Relaxed structures: P63/mmc Mo2GaC(0001) on Fd-3m CoCr2O4(111)

8 cells of Mo2GaC(0001) on 2 of CoCr2O4(111), with [11-20] along [10-1]; the film is strained by −3.6% and −3.6% in the plane and +5.4% along its normal. The learned potential PET-MAD placed the film on the substrate, for up to three pairs of terminations. DFT then relaxed up to 6 Å on each side of the interface, with the rest of the substrate held and the rest of the film rigid, and the same atoms of each slab alone.

The strained slab of P63/mmc Mo2GaC(0001) alone (16 C, 16 Ga and 32 Mo atoms), relaxed in r2SCAN+rVV10:
64
Lattice="5.8707 0 0 0 10.1684 0 0 0 25.6" pbc="T T F"
Mo 2.931 1.797 7.115
Mo 5.867 1.797 7.115
Mo 1.464 4.339 7.115
Mo 4.399 4.339 7.115
Mo 2.931 6.881 7.115
Mo 5.867 6.881 7.115
Mo 1.464 9.423 7.115
Mo 4.399 9.423 7.115
C 1.464 0.959 8.304
C 4.399 0.959 8.304
C 2.931 3.502 8.304
C 5.867 3.502 8.304
C 1.464 6.044 8.304
C 4.399 6.044 8.304
C 2.931 8.586 8.304
C 5.867 8.586 8.304
Mo 2.931 0.115 9.583
Mo 5.867 0.115 9.583
Mo 1.464 2.657 9.583
Mo 4.399 2.657 9.583
Mo 2.931 5.199 9.583
Mo 5.867 5.199 9.583
Mo 1.464 7.741 9.583
Mo 4.399 7.741 9.583
Ga 2.932 1.805 11.728
Ga 5.867 1.805 11.728
Ga 1.464 4.347 11.728
Ga 4.399 4.347 11.728
Ga 2.932 6.889 11.728
Ga 5.867 6.889 11.728
Ga 1.464 9.431 11.728
Ga 4.399 9.431 11.728
Mo 2.93 0.114 13.889
Mo 5.865 0.114 13.889
Mo 1.462 2.656 13.889
Mo 4.398 2.656 13.889
Mo 2.93 5.198 13.889
Mo 5.865 5.198 13.889
Mo 1.462 7.74 13.889
Mo 4.398 7.74 13.889
C 1.462 0.957 15.164
C 4.397 0.957 15.164
C 2.93 3.499 15.164
C 5.865 3.499 15.164
C 1.462 6.041 15.164
C 4.397 6.041 15.164
C 2.93 8.583 15.164
C 5.865 8.583 15.164
Mo 0.001 1.802 16.413
Mo 2.936 1.802 16.413
Mo 1.468 4.344 16.413
Mo 4.404 4.344 16.413
Mo 0.001 6.886 16.413
Mo 2.936 6.886 16.413
Mo 1.468 9.428 16.413
Mo 4.404 9.428 16.413
Ga 2.93 0.101 18.55
Ga 5.865 0.101 18.55
Ga 1.462 2.643 18.55
Ga 4.397 2.643 18.55
Ga 2.93 5.186 18.55
Ga 5.865 5.186 18.55
Ga 1.462 7.728 18.55
Ga 4.397 7.728 18.55
